Relaxed point defects in SrCa3Cu4N4 (P-4m2)

Each is one defect in a periodic cell, named by the atoms that it adds and removes. Nearby atoms may have rearranged, and its site needn't be the most stable one. Unless it was free, the lattice is the bulk crystal's, which may come from another functional.

One N vacancy (Ca24Cu32N31Sr8, charge +1), loosely relaxed in r2SCAN:
95
Lattice="7.3677 7.3677 0 -7.3677 7.3677 0 0 0 13.8485" pbc="T T T"
Sr -0.004 0.005 0.003
Sr 0.001 3.679 0.004
Sr 3.676 11.043 -0.001
Cu -1.842 1.843 1.897
N 0 1.843 1.905
Cu 1.842 1.842 1.897
Cu -5.525 5.528 1.901
N -3.684 5.527 1.906
Cu -1.843 5.524 1.902
N 0 5.526 1.906
Cu 1.842 5.525 1.901
N 3.684 5.528 1.906
Cu 5.525 5.528 1.902
N -3.685 9.209 1.908
Cu -1.842 9.21 1.901
N 0 9.211 1.908
Cu 1.842 9.21 1.899
N 3.685 9.209 1.909
N 0 12.893 1.906
Ca 0.001 0.002 3.556
Ca 0.001 3.683 3.556
Ca -3.681 7.37 3.559
Ca 0.001 7.371 3.561
Ca 3.682 7.37 3.559
Ca 3.681 11.05 3.559
Ca -3.681 11.051 3.558
Ca 0.002 11.05 3.56
N -1.845 3.687 5.246
N 1.843 3.687 5.246
Cu -1.846 5.532 5.236
Cu 1.846 5.532 5.238
N -5.522 7.365 5.245
N 5.522 7.365 5.246
Cu -1.843 9.21 5.249
Cu -1.845 12.888 5.235
Cu 1.844 12.888 5.237
Cu -1.836 1.842 5.282
Cu 1.836 1.842 5.28
N -1.847 7.37 5.257
N 1.847 7.37 5.257
Cu 1.843 9.21 5.253
N 1.842 11.05 5.256
N -1.844 11.05 5.256
Ca -3.679 3.689 6.921
Ca 3.676 3.689 6.92
Ca -0.001 3.766 6.861
Ca -3.692 7.364 6.921
Ca -0.002 7.375 6.921
Ca 3.691 7.364 6.922
Ca -0.002 11.045 6.921
Ca -0.001 14.655 6.862
Cu -1.725 1.842 8.61
Cu 1.723 1.842 8.614
Cu -5.524 5.528 8.613
N -3.684 5.526 8.602
Cu -1.843 5.523 8.613
N 0 5.519 8.602
Cu 1.843 5.523 8.613
N 3.683 5.527 8.602
Cu 5.524 5.529 8.613
N -3.769 9.21 8.598
Cu -1.876 9.21 8.611
N -0.001 9.211 8.602
Cu 1.874 9.211 8.608
N 3.768 9.21 8.602
N 0 12.899 8.602
Ca -3.673 3.685 10.292
Ca 3.676 3.687 10.294
Ca -3.694 7.366 10.292
Ca 0.001 7.378 10.29
Ca 3.693 7.368 10.292
Ca 0 11.042 10.29
Ca -0.001 3.76 10.351
Ca 0 14.66 10.352
Cu -1.833 1.842 11.92
Cu 1.832 1.842 11.918
N -1.841 3.687 11.948
N 1.843 3.687 11.946
Cu -1.845 5.532 11.942
Cu 1.845 5.532 11.943
N -5.523 7.365 11.947
N -1.846 7.37 11.931
N 1.847 7.37 11.93
N 5.522 7.365 11.946
Cu -1.843 9.21 11.933
Cu 1.844 9.21 11.934
N -1.841 11.05 11.932
N 1.843 11.05 11.929
Cu -1.844 12.888 11.941
Cu 1.844 12.888 11.943
Sr -3.679 7.378 13.847
Sr -0.003 7.383 13.845
Sr 3.68 7.377 13.847
Sr -3.682 11.042 13.846
Sr 0.001 11.038 13.845

One N vacancy (Ca24Cu32N31Sr8, charge -1), loosely relaxed in r2SCAN:
95
Lattice="7.3677 7.3677 0 -7.3677 7.3677 0 0 0 13.8485" pbc="T T T"
Sr 0.006 0.028 0.012
Sr 0 3.645 0.017
Sr 3.669 3.671 0.019
Sr -3.704 7.38 0.019
Sr 0.008 7.376 0.005
Sr 3.682 7.383 0.014
Sr 3.691 11.035 0.015
Sr -0.001 11.05 0.005
Cu -5.505 9.208 1.828
Cu -5.528 5.529 1.906
N -3.684 5.525 1.908
Cu -1.84 5.518 1.898
N 0 5.514 1.905
Cu 1.84 5.521 1.906
N 3.683 5.526 1.908
Cu 5.527 5.533 1.898
N -3.634 9.209 1.934
Cu -1.819 9.209 1.939
N 0.001 9.212 1.91
Cu 1.821 9.211 1.888
N 3.64 9.209 1.882
N 0 12.903 1.905
Cu 5.51 9.207 2.002
Ca -0.009 0.03 3.539
Ca -0.005 3.649 3.539
Ca -3.683 7.374 3.548
Ca 3.683 7.368 3.546
Ca -3.681 11.044 3.549
Ca 3.682 11.05 3.547
Ca -0.002 7.375 3.56
Ca -0.005 11.046 3.559
Cu -1.843 1.842 5.171
Cu 1.841 1.842 5.202
Cu -1.843 5.527 5.237
Cu 1.841 5.525 5.225
Cu 5.526 5.526 5.237
Cu -1.844 9.21 5.228
Cu 1.844 9.21 5.245
Cu 1.838 12.894 5.224
N -1.84 3.687 5.264
N 1.835 3.684 5.254
N -5.531 7.368 5.253
N -1.846 7.366 5.262
N 1.844 7.368 5.255
N 5.526 7.365 5.264
N -1.843 11.053 5.264
N 1.838 11.051 5.253
Ca -0.004 0.006 6.919
Ca -0.003 3.677 6.92
Ca 3.679 3.684 6.921
Ca -3.689 7.368 6.921
Ca -0.004 7.367 6.922
Ca 3.687 7.371 6.921
Ca 3.682 11.047 6.921
Ca -0.002 11.051 6.923
N -0.002 1.842 8.603
Cu 1.841 1.842 8.614
Cu -5.527 5.527 8.615
N -3.685 5.526 8.596
Cu -1.843 5.525 8.605
N -0.001 5.523 8.598
Cu 1.841 5.525 8.615
N 3.683 5.526 8.596
Cu 5.525 5.527 8.605
N -3.686 9.209 8.596
Cu -1.844 9.21 8.618
N -0.001 9.21 8.601
Cu 1.841 9.208 8.614
N 3.683 9.208 8.601
Cu 5.524 9.209 8.624
N -0.001 12.895 8.598
Ca 0.001 -0.001 10.296
Ca -3.686 3.688 10.293
Ca 0.002 3.683 10.294
Ca 3.681 3.684 10.296
Ca -3.686 7.367 10.295
Ca -0.002 7.366 10.295
Ca 3.685 7.362 10.292
Ca 0 11.054 10.295
N -1.837 3.684 11.929
N 1.836 3.687 11.927
Cu 1.841 5.527 11.944
N -5.528 7.364 11.925
N -1.844 7.37 11.941
N 1.843 7.367 11.928
N 5.526 7.367 11.931
Cu -1.845 9.209 11.94
Cu 1.843 9.209 11.944
Cu 5.522 9.21 11.946
N -1.841 11.049 11.94
N 1.839 11.051 11.931
Cu 1.841 12.892 11.945
Cu 1.843 1.842 11.974
Cu -1.844 5.526 11.955
Cu 5.524 5.525 11.955

One Sr vacancy (Ca24Cu32N32Sr7, charge -2), relaxed in r2SCAN:
95
Lattice="7.3677 7.3677 0 -7.3677 7.3677 0 0 0 13.8485" pbc="T T T"
Sr -0.006 3.482 0.006
Sr -3.681 3.679 0
Sr -3.681 11.05 0
Sr -0.007 11.252 0.006
N -3.689 5.53 1.901
Cu -1.844 5.528 1.858
N 0.001 5.537 1.867
Cu 1.845 5.527 1.858
N 3.691 5.529 1.901
N -3.689 9.203 1.902
Cu -1.844 9.206 1.858
N 0.001 9.195 1.865
Cu 1.845 9.208 1.858
N 3.691 9.204 1.902
Cu -1.822 1.842 1.957
Cu 1.823 1.842 1.957
Cu -1.821 12.89 1.957
Cu 1.823 12.888 1.956
N 0.001 1.939 2.1
N 0.001 12.79 2.101
Ca -3.683 3.683 3.545
Ca -3.676 7.366 3.54
Ca 0.001 7.368 3.532
Ca 3.677 7.366 3.539
Ca 7.367 7.366 3.488
Ca -3.682 11.05 3.545
Ca 0.002 3.749 3.582
Ca 0.002 10.98 3.584
Cu -1.842 1.841 5.221
Cu 1.841 1.841 5.221
N -5.528 7.366 5.229
N -1.838 7.366 5.244
N 1.838 7.366 5.243
N 5.525 7.366 5.23
Cu -1.842 12.891 5.221
Cu 1.841 12.891 5.221
N -1.843 3.687 5.266
N 1.844 3.687 5.267
Cu -1.843 5.527 5.255
Cu 1.843 5.527 5.255
Cu -1.844 9.206 5.255
Cu 1.844 9.206 5.254
N -1.844 11.045 5.267
N 1.845 11.045 5.267
Ca -0.001 3.668 6.936
Ca 3.683 3.682 6.921
Ca -3.703 7.367 6.906
Ca -0.001 7.367 6.921
Ca 3.7 7.366 6.907
Ca 7.366 7.366 6.919
Ca 3.684 11.049 6.921
Ca -0.001 11.064 6.935
N 0 1.837 8.61
Cu -5.524 5.524 8.621
N -3.678 5.519 8.575
Cu -1.839 5.523 8.587
N 0 5.531 8.606
Cu 1.839 5.523 8.588
N 3.679 5.519 8.576
Cu 5.525 5.524 8.621
Cu -5.524 9.209 8.622
N -3.678 9.213 8.576
Cu -1.839 9.21 8.587
N 0 9.201 8.606
Cu 1.839 9.209 8.588
N 3.679 9.213 8.576
Cu 5.525 9.209 8.621
N 0 12.895 8.609
Ca 0.001 3.689 10.313
Ca 3.684 3.683 10.305
Ca -3.607 7.365 10.255
Ca 0.001 7.365 10.317
Ca 3.609 7.365 10.254
Ca 0.001 11.044 10.312
Ca 3.683 11.05 10.305
Ca -7.367 7.366 10.357
N -5.407 7.366 11.715
N 5.408 7.366 11.714
Cu -5.519 5.545 11.888
Cu 5.519 5.545 11.888
Cu -5.519 9.187 11.889
Cu 5.519 9.187 11.888
N -1.83 3.676 11.961
N 1.829 3.676 11.961
Cu -1.843 5.522 11.99
Cu 1.842 5.522 11.99
N -1.839 7.366 11.96
N 1.842 7.366 11.961
Cu -1.843 9.21 11.989
Cu 1.842 9.21 11.99
N -1.83 11.056 11.961
N 1.829 11.056 11.961
Sr -3.889 7.368 13.827
Sr 0.003 7.364 13.84
Sr 3.883 7.367 13.828

One Ca vacancy (Ca23Cu32N32Sr8, charge -2), relaxed in r2SCAN:
95
Lattice="7.3677 7.3677 0 -7.3677 7.3677 0 0 0 13.8485" pbc="T T T"
Sr 0.003 3.665 0.014
Sr 0.003 11.08 0.013
N 0.002 1.833 1.921
Cu -5.524 5.53 1.904
N -3.676 5.517 1.877
Cu -1.837 5.524 1.87
N 0.002 5.531 1.905
Cu 1.84 5.526 1.871
N 3.68 5.519 1.878
Cu 5.527 5.531 1.902
Cu -5.524 9.207 1.903
N -3.676 9.221 1.879
Cu -1.837 9.213 1.87
N 0.002 9.206 1.903
Cu 1.84 9.211 1.871
N 3.68 9.218 1.88
Cu 5.527 9.206 1.901
N 0.002 12.905 1.925
Ca -3.593 7.368 3.516
Ca 3.601 7.368 3.52
Ca -3.682 3.685 3.574
Ca 0.003 3.682 3.583
Ca 3.686 3.687 3.574
Ca -0.002 7.37 3.586
Ca 0.003 11.052 3.584
Ca 0.001 0.003 3.668
N -5.36 7.369 5.004
N 5.36 7.369 5.006
Cu -5.516 5.551 5.204
Cu 5.518 5.551 5.207
Cu -5.517 9.186 5.205
Cu 5.518 9.186 5.207
N -1.826 3.678 5.262
N 1.833 3.677 5.265
Cu -1.839 5.523 5.275
Cu 1.843 5.523 5.271
N -1.831 7.369 5.258
N 1.829 7.369 5.254
Cu -1.841 9.214 5.275
Cu 1.84 9.214 5.271
N -1.828 11.06 5.261
N 1.832 11.06 5.264
Ca 0 3.569 6.95
Ca -3.683 3.684 6.926
Ca 3.686 3.685 6.928
Ca -3.802 7.369 6.891
Ca 0.002 7.369 6.919
Ca 3.798 7.37 6.89
Ca -0.002 11.168 6.947
Cu -1.818 1.847 8.644
Cu 1.82 1.848 8.645
N -3.69 5.53 8.601
Cu -1.844 5.53 8.582
Cu 1.847 5.53 8.582
N 3.692 5.531 8.601
N 0.002 5.55 8.578
N -3.69 9.208 8.603
Cu -1.845 9.207 8.58
N 0.001 9.188 8.576
Cu 1.847 9.208 8.581
N 3.692 9.207 8.602
Cu -1.818 12.891 8.645
Cu 1.82 12.889 8.644
N 0 1.988 8.818
N 0.001 12.748 8.818
Ca -0.001 0.001 10.181
Ca -3.681 3.684 10.278
Ca 0.004 3.76 10.324
Ca -3.681 7.369 10.27
Ca 0.003 7.371 10.267
Ca 3.685 7.369 10.271
Ca 0.003 10.973 10.325
Ca -3.68 11.054 10.277
Cu -1.838 1.842 11.939
Cu 1.838 1.843 11.938
N -5.532 7.368 11.914
N -1.838 7.368 11.943
N 1.841 7.368 11.942
N 5.533 7.368 11.918
Cu -1.839 12.894 11.939
Cu 1.839 12.894 11.937
N -1.844 3.69 11.966
N 1.851 3.69 11.965
Cu -1.842 5.53 11.972
Cu 1.844 5.53 11.97
Cu -1.841 9.207 11.971
Cu 1.844 9.207 11.97
N -1.845 11.047 11.966
N 1.851 11.046 11.965
Sr 3.684 3.683 13.842
Sr -7.365 7.365 13.842
Sr -3.709 7.373 13.825
Sr 0.005 7.366 13.841
Sr 3.705 7.373 13.823
Sr 3.684 11.047 13.843

One Ca vacancy (Ca23Cu32N32Sr8, charge -1, atomic moments summing to 0.9 μB), loosely relaxed in r2SCAN:
95
Lattice="7.3677 7.3677 0 -7.3677 7.3677 0 0 0 13.8485" pbc="T T T"
Sr 0.003 3.656 0.001
Sr 0.004 11.062 0.001
Cu -1.84 1.841 1.904
N 0.002 1.836 1.93
Cu -5.524 5.528 1.905
N -3.678 5.52 1.891
Cu -1.837 5.526 1.877
N 0.002 5.531 1.903
Cu 1.84 5.527 1.877
N 3.681 5.521 1.892
Cu 5.527 5.527 1.904
Cu -5.524 9.208 1.905
N -3.677 9.217 1.883
Cu -1.837 9.211 1.877
N 0.002 9.206 1.91
Cu 1.84 9.21 1.877
N 3.681 9.217 1.884
N 0.002 12.901 1.922
Ca -3.617 7.371 3.51
Ca 3.62 7.371 3.51
Ca -3.682 3.682 3.554
Ca 0.002 3.693 3.563
Ca -7.365 7.364 3.633
Ca 0.001 7.365 3.568
Ca -3.683 11.05 3.554
Ca 0.002 11.052 3.564
N -5.394 7.369 5.047
N 5.397 7.369 5.048
Cu -5.506 5.55 5.197
Cu 5.508 5.55 5.199
Cu -5.51 9.188 5.198
Cu 5.51 9.188 5.199
N -1.829 3.673 5.257
N 1.831 3.673 5.257
Cu -1.843 5.522 5.271
Cu 1.844 5.521 5.269
N -1.837 7.369 5.256
N 1.838 7.369 5.255
Cu -1.842 9.216 5.271
Cu 1.842 9.216 5.269
N -1.83 11.065 5.257
N 1.832 11.064 5.257
Ca -3.685 3.685 6.943
Ca 3.682 3.685 6.943
Ca -3.799 7.368 6.923
Ca 0.001 7.369 6.935
Ca 3.795 7.369 6.924
Ca 0.001 3.576 6.97
Ca 0.001 11.161 6.969
Cu -1.818 1.85 8.642
Cu 1.82 1.851 8.642
N -3.69 5.528 8.598
Cu -1.844 5.527 8.579
N 0.001 5.549 8.568
Cu 1.847 5.527 8.58
N 3.693 5.527 8.598
N -3.69 9.21 8.598
Cu -1.845 9.209 8.578
N 0.001 9.189 8.568
Cu 1.847 9.211 8.579
N 3.692 9.211 8.598
Cu -1.818 12.888 8.642
Cu 1.82 12.887 8.642
N 0.001 1.99 8.807
N 0.001 12.747 8.807
Ca 0.002 0.001 10.181
Ca -3.68 3.686 10.287
Ca 0.002 3.761 10.33
Ca -3.681 7.368 10.276
Ca 0.003 7.368 10.271
Ca 3.682 7.369 10.277
Ca 0.003 10.977 10.33
Ca -3.679 11.052 10.287
Cu -1.842 1.843 11.939
Cu 1.842 1.843 11.938
N -5.531 7.368 11.917
N -1.838 7.368 11.939
N 1.841 7.368 11.943
N 5.532 7.368 11.915
Cu -1.839 12.894 11.939
Cu 1.839 12.894 11.938
N -1.845 3.69 11.968
N 1.851 3.69 11.965
Cu -1.84 5.53 11.97
Cu 1.843 5.53 11.969
Cu -1.842 9.207 11.97
Cu 1.845 9.207 11.969
N -1.844 11.047 11.968
N 1.852 11.047 11.966
Sr -0.006 0.012 13.827
Sr -3.682 3.701 13.833
Sr 3.684 3.701 13.833
Sr -3.696 7.353 13.817
Sr -0.004 7.378 13.832
Sr 3.71 7.353 13.817

One Cu vacancy (Ca24Cu31N32Sr8, charge -1), loosely relaxed in r2SCAN:
95
Lattice="7.3677 7.3677 0 -7.3677 7.3677 0 0 0 13.8485" pbc="T T T"
Sr -3.678 3.694 0.002
Sr -0.009 3.681 0.001
Sr -3.678 7.359 0
Sr -0.011 7.364 0.002
Sr 3.691 7.355 0.001
Sr 7.36 7.365 -0.001
Sr -3.679 11.055 0.002
Sr -0.008 11.052 0.001
Cu -5.526 9.204 1.841
Cu -1.834 1.84 1.9
N 0.009 1.838 1.924
Cu -5.525 5.528 1.889
N -3.683 5.534 1.903
Cu -1.842 5.528 1.906
N 0.001 5.518 1.901
Cu 1.842 5.524 1.89
N 3.684 5.52 1.905
Cu 5.526 5.526 1.906
N -3.692 9.203 1.921
Cu -1.849 9.207 1.9
N -0.004 9.209 1.903
Cu 1.842 9.21 1.894
N 3.688 9.207 1.901
N 0.001 12.898 1.901
Ca -3.683 3.687 3.567
Ca 0.058 3.674 3.603
Ca 3.624 3.668 3.603
Ca -7.31 7.371 3.607
Ca -3.744 7.374 3.606
Ca 0 7.361 3.568
Ca 3.687 7.364 3.57
Ca -0.001 11.056 3.568
Cu -1.841 1.84 5.238
N -1.83 3.679 5.248
N 1.84 3.757 5.242
Cu -1.842 5.524 5.236
Cu 5.526 5.524 5.237
Cu 1.841 5.565 5.237
N -5.528 7.283 5.241
N -1.856 7.369 5.247
N 1.842 7.398 5.246
N 5.539 7.369 5.249
Cu -1.844 9.208 5.234
Cu 1.841 9.204 5.233
N -1.857 11.047 5.247
N 1.838 11.01 5.247
Cu 1.839 12.842 5.237
Ca 0.06 3.669 6.878
Ca 3.62 3.67 6.878
Ca -7.306 7.378 6.877
Ca -3.751 7.378 6.876
Ca -0.002 7.364 6.916
Ca 3.682 7.363 6.915
Ca -0.004 11.051 6.916
Ca 3.68 11.052 6.917
Cu -1.836 1.839 8.613
N 0.007 1.84 8.583
Cu -5.526 5.529 8.622
N -3.684 5.532 8.606
Cu -1.842 5.526 8.602
N 0 5.518 8.606
Cu 1.842 5.522 8.622
N 3.684 5.52 8.606
Cu 5.525 5.528 8.602
N -3.691 9.206 8.583
Cu -1.849 9.207 8.613
N -0.004 9.208 8.608
Cu 1.841 9.207 8.621
N 3.687 9.206 8.608
N 0 12.898 8.604
Cu -5.526 9.208 8.656
Ca -3.682 3.686 10.286
Ca -0.003 3.681 10.284
Ca -3.681 7.366 10.285
Ca -0.002 7.364 10.287
Ca 3.685 7.362 10.287
Ca 7.365 7.366 10.285
Ca -3.679 11.05 10.284
Ca -0.002 11.054 10.285
Cu 1.842 1.841 11.939
N -1.842 3.682 11.94
N 1.84 3.684 11.94
Cu -1.842 5.524 11.948
Cu 1.84 5.524 11.946
N -5.524 7.365 11.941
N -1.842 7.366 11.941
N 1.843 7.367 11.942
N 5.523 7.366 11.94
Cu -1.84 9.208 11.948
Cu 1.841 9.208 11.948
Cu 5.523 9.208 11.948
N 1.84 11.05 11.942
N -1.838 11.05 11.941
Cu -1.842 12.892 11.948
Cu 1.841 12.892 11.947

One interstitial N atom (Ca24Cu32N33Sr8, charge +1), loosely relaxed in r2SCAN:
97
Lattice="7.3677 7.3677 0 -7.3677 7.3677 0 0 0 13.8485" pbc="T T T"
N -0.493 1.841 1.364
Cu 5.194 9.217 1.802
N -3.677 5.51 1.91
Cu -1.834 5.502 1.892
N 0.007 5.505 1.914
Cu 1.847 5.51 1.901
N 3.69 5.513 1.908
N -3.498 9.199 1.886
Cu -1.752 9.196 1.876
N -0.004 9.193 1.894
Cu 1.745 9.195 1.931
Cu -1.836 12.883 1.898
N 0.005 12.881 1.918
Cu 1.847 12.881 1.907
Cu -5.224 9.183 1.962
N 3.484 9.2 2.009
N 0.438 1.809 2.314
Ca -0.012 3.723 3.633
Ca -3.636 7.318 3.6
Ca 0.001 7.336 3.593
Ca 3.654 7.322 3.609
Ca -0.001 11.047 3.593
Ca -3.643 11.07 3.599
Ca 3.651 11.072 3.614
Ca -0.01 14.65 3.647
N -1.852 3.672 5.275
N 1.845 3.673 5.258
Cu -1.839 5.515 5.282
Cu 1.846 5.513 5.28
N -5.511 7.354 5.262
N -1.827 7.356 5.266
N 1.839 7.354 5.266
N 5.513 7.359 5.279
Cu -5.502 9.197 5.269
Cu -1.833 9.201 5.279
Cu 1.836 9.198 5.277
Cu 5.523 9.199 5.252
N -1.83 11.044 5.265
N 1.83 11.042 5.266
Cu -1.843 12.886 5.284
Cu 1.845 12.884 5.286
Ca 0.006 3.664 6.945
Ca -7.362 7.362 6.948
Ca -3.676 7.358 6.942
Ca 0.007 7.353 6.944
Ca 3.678 7.354 6.946
Ca -3.679 11.034 6.937
Ca 0.004 11.037 6.944
Ca 3.678 11.036 6.944
N 0.006 1.829 8.616
N -3.677 5.511 8.611
Cu -1.836 5.512 8.621
N 0.006 5.505 8.611
Cu 1.848 5.514 8.631
N 3.69 5.512 8.611
Cu -5.518 9.201 8.624
N -3.676 9.197 8.615
Cu -1.834 9.202 8.622
N 0.006 9.198 8.619
Cu 1.846 9.2 8.629
N 3.689 9.195 8.611
Cu 5.53 9.201 8.626
Cu -1.836 12.885 8.623
N 0.006 12.885 8.612
Cu 1.848 12.886 8.628
Ca 0.01 3.666 10.28
Ca -3.66 7.354 10.283
Ca 0.011 7.353 10.289
Ca 3.693 7.358 10.292
Ca -3.665 11.037 10.283
Ca 0.007 11.041 10.29
Ca 3.689 11.034 10.292
Ca 0.009 14.724 10.282
N -1.834 3.678 11.939
N 1.863 3.67 11.917
Cu -5.513 5.513 11.925
Cu -1.836 5.518 11.931
Cu 1.859 5.512 11.924
N -5.494 7.355 11.918
N -1.818 7.359 11.945
N 1.846 7.354 11.946
N 5.539 7.357 11.943
Cu -5.505 9.196 11.946
Cu -1.832 9.201 11.941
Cu 1.843 9.197 11.937
Cu 5.526 9.201 11.946
N -1.828 11.043 11.945
N 1.832 11.04 11.946
Cu -1.84 12.885 11.935
Sr 0.042 3.749 13.763
Sr -3.651 7.329 13.822
Sr 0.019 7.343 13.83
Sr 3.661 7.328 13.824
Sr -3.652 11.061 13.822
Sr 0.004 11.05 13.831
Sr 3.659 11.068 13.82
Sr 0.048 14.648 13.776

One interstitial N atom (Ca24Cu32N33Sr8, charge -1), loosely relaxed in r2SCAN:
97
Lattice="7.3677 7.3677 0 -7.3677 7.3677 0 0 0 13.8485" pbc="T T T"
N -5.526 9.194 -0.001
N -3.683 5.509 1.918
Cu -1.841 5.518 1.897
N 0.001 5.519 1.92
Cu 1.842 5.524 1.906
N 3.684 5.519 1.918
Cu -5.524 9.205 1.898
Cu -1.837 9.202 1.918
N 0.005 9.196 1.891
Cu 1.843 9.202 1.889
N 3.681 9.195 1.895
Cu 5.522 9.204 1.913
Cu -1.842 12.885 1.896
N 0.002 12.873 1.919
Cu 1.842 12.882 1.906
N -0.032 1.831 2.147
N -3.649 9.196 2.148
Ca -0.007 3.702 3.59
Ca 3.69 3.704 3.589
Ca -3.676 7.322 3.589
Ca -0.003 7.357 3.559
Ca 3.689 7.357 3.559
Ca -0.004 11.035 3.557
Ca 3.689 11.036 3.558
Ca -0.008 14.695 3.589
Cu 1.842 5.518 5.246
N 1.844 7.358 5.237
Cu -5.525 9.198 5.235
Cu -1.837 9.199 5.247
Cu 1.842 9.198 5.231
N 1.84 11.038 5.238
Cu 1.842 12.878 5.246
N -1.85 3.674 5.266
N 1.841 3.676 5.26
Cu -1.841 5.515 5.267
N -5.524 7.352 5.259
N -1.834 7.355 5.266
N 5.515 7.356 5.266
Cu 5.52 9.199 5.255
N -1.832 11.042 5.266
Cu -1.841 12.883 5.267
Ca 0.007 3.669 6.921
Ca -7.362 7.362 6.92
Ca -3.689 7.362 6.921
Ca 0.007 7.363 6.92
Ca 3.675 7.362 6.921
Ca -3.69 11.036 6.92
Ca 0.006 11.033 6.921
Ca 3.676 11.034 6.921
N -0.003 1.832 8.583
N -3.682 5.507 8.578
Cu -1.841 5.518 8.577
N -0.001 5.523 8.579
Cu 1.842 5.522 8.6
N 3.686 5.525 8.58
Cu -5.525 9.201 8.612
N -3.679 9.198 8.581
Cu -1.837 9.201 8.596
N 0.003 9.2 8.604
Cu 1.843 9.202 8.611
N 3.683 9.199 8.607
Cu 5.523 9.202 8.592
Cu -1.842 12.886 8.577
N -0.001 12.874 8.578
Cu 1.842 12.878 8.598
Ca -0.03 3.679 10.26
Ca -3.651 7.347 10.258
Ca 7.335 7.35 10.26
Ca 0.005 7.354 10.291
Ca 3.681 7.355 10.292
Ca -3.652 11.049 10.26
Ca 0.005 11.044 10.291
Ca 3.682 11.044 10.291
N 1.843 3.709 11.694
N -5.525 7.326 11.687
N -1.846 3.673 11.928
Cu 1.841 5.522 11.925
N -1.834 7.358 11.927
N 1.843 7.364 11.949
N 5.515 7.359 11.928
Cu -5.525 9.201 11.947
Cu -1.839 9.2 11.944
Cu 5.523 9.2 11.946
N -1.83 11.041 11.929
N 1.843 11.039 11.947
Cu 1.842 12.882 11.922
Cu -1.842 5.516 11.952
Cu 1.842 9.201 11.967
Cu -1.842 12.884 11.953
Sr 0.054 3.625 13.842
Sr -3.669 3.681 13.844
Sr -0.013 7.33 13.843
Sr 3.693 7.337 13.843
Sr -7.308 7.4 13.844
Sr -3.741 7.405 13.841
Sr -3.738 10.983 13.84
Sr -0.013 11.053 13.844

One interstitial N atom (Ca24Cu32N33Sr8, charge -3), loosely relaxed in r2SCAN:
97
Lattice="7.3677 7.3677 0 -7.3677 7.3677 0 0 0 13.8485" pbc="T T T"
Sr 0.007 3.698 0.01
Sr 3.682 3.689 0.003
Sr -3.686 7.363 0.003
Sr 0.005 7.36 0.007
Sr 3.677 7.364 0.006
Sr 0.005 11.059 0.006
Sr 3.678 11.055 0.007
Sr 0.01 14.722 0.01
N -0.004 1.844 1.795
Cu 1.842 1.842 1.846
Cu 5.52 9.21 1.845
N -3.69 5.531 1.879
Cu -1.842 5.52 1.895
N -0.005 5.534 1.884
Cu 1.833 5.518 1.901
N 3.678 5.523 1.879
Cu 5.526 5.532 1.895
N -3.681 9.209 1.855
Cu -1.84 9.21 1.877
N -0.003 9.211 1.895
Cu 1.836 9.211 1.872
N 3.676 9.209 1.873
N -0.005 12.882 1.884
Cu 1.833 12.901 1.901
Ca -3.65 7.376 3.574
Ca -0.005 7.354 3.581
Ca 3.628 7.369 3.576
Ca -3.651 11.043 3.574
Ca -0.005 11.066 3.582
Ca 3.629 11.05 3.575
Ca -0.002 0.12 3.667
Ca -0.002 3.563 3.669
N -0.003 1.839 5.245
N -2.071 3.74 5.246
Cu 1.847 5.54 5.242
N 5.296 7.309 5.245
Cu -5.432 9.209 5.244
Cu -1.835 9.208 5.24
Cu 5.429 9.208 5.243
Cu 1.847 12.877 5.242
N 2.067 3.74 5.263
Cu -1.85 5.54 5.252
N -5.3 7.309 5.264
N -1.787 7.377 5.254
N 1.785 7.377 5.252
Cu 1.833 9.209 5.252
N -1.788 11.04 5.255
N 1.786 11.04 5.253
Cu -1.85 12.877 5.253
Ca -0.001 0.12 6.821
Ca -0.002 3.563 6.819
Ca -3.629 7.372 6.921
Ca 0.001 7.354 6.917
Ca 3.64 7.378 6.921
Ca -3.63 11.047 6.921
Ca 3.641 11.042 6.922
Ca 0.001 11.066 6.916
Cu -5.528 5.532 8.62
N -3.682 5.523 8.645
Cu -1.837 5.517 8.611
N 0.001 5.535 8.643
Cu 1.839 5.52 8.619
N 3.685 5.531 8.645
Cu 5.531 5.535 8.611
N -0.001 9.212 8.632
Cu 1.838 9.211 8.649
N 0.001 12.882 8.644
N 0 1.843 8.719
Cu -5.523 9.21 8.667
N -3.68 9.209 8.653
Cu -1.839 9.21 8.655
N 3.678 9.209 8.665
Cu 5.522 9.21 8.664
Ca -3.686 3.69 10.302
Ca -0.002 3.695 10.292
Ca 3.686 3.692 10.299
Ca -3.681 7.36 10.299
Ca 0 7.364 10.3
Ca 3.682 7.363 10.303
Ca 0 11.055 10.301
Ca -0.001 14.725 10.292
N 1.846 3.686 11.945
N -5.519 7.366 11.945
N -1.839 7.368 11.949
N -1.837 11.051 11.95
N -1.848 3.685 11.954
Cu -5.523 5.526 11.957
Cu -1.844 5.525 11.974
Cu 1.844 5.525 11.957
Cu 5.524 5.526 11.974
N 1.838 7.367 11.951
N 5.518 7.366 11.954
Cu -5.522 9.21 11.961
Cu -1.84 9.209 11.956
Cu 1.839 9.21 11.976
Cu 5.524 9.209 11.955
N 1.836 11.052 11.951
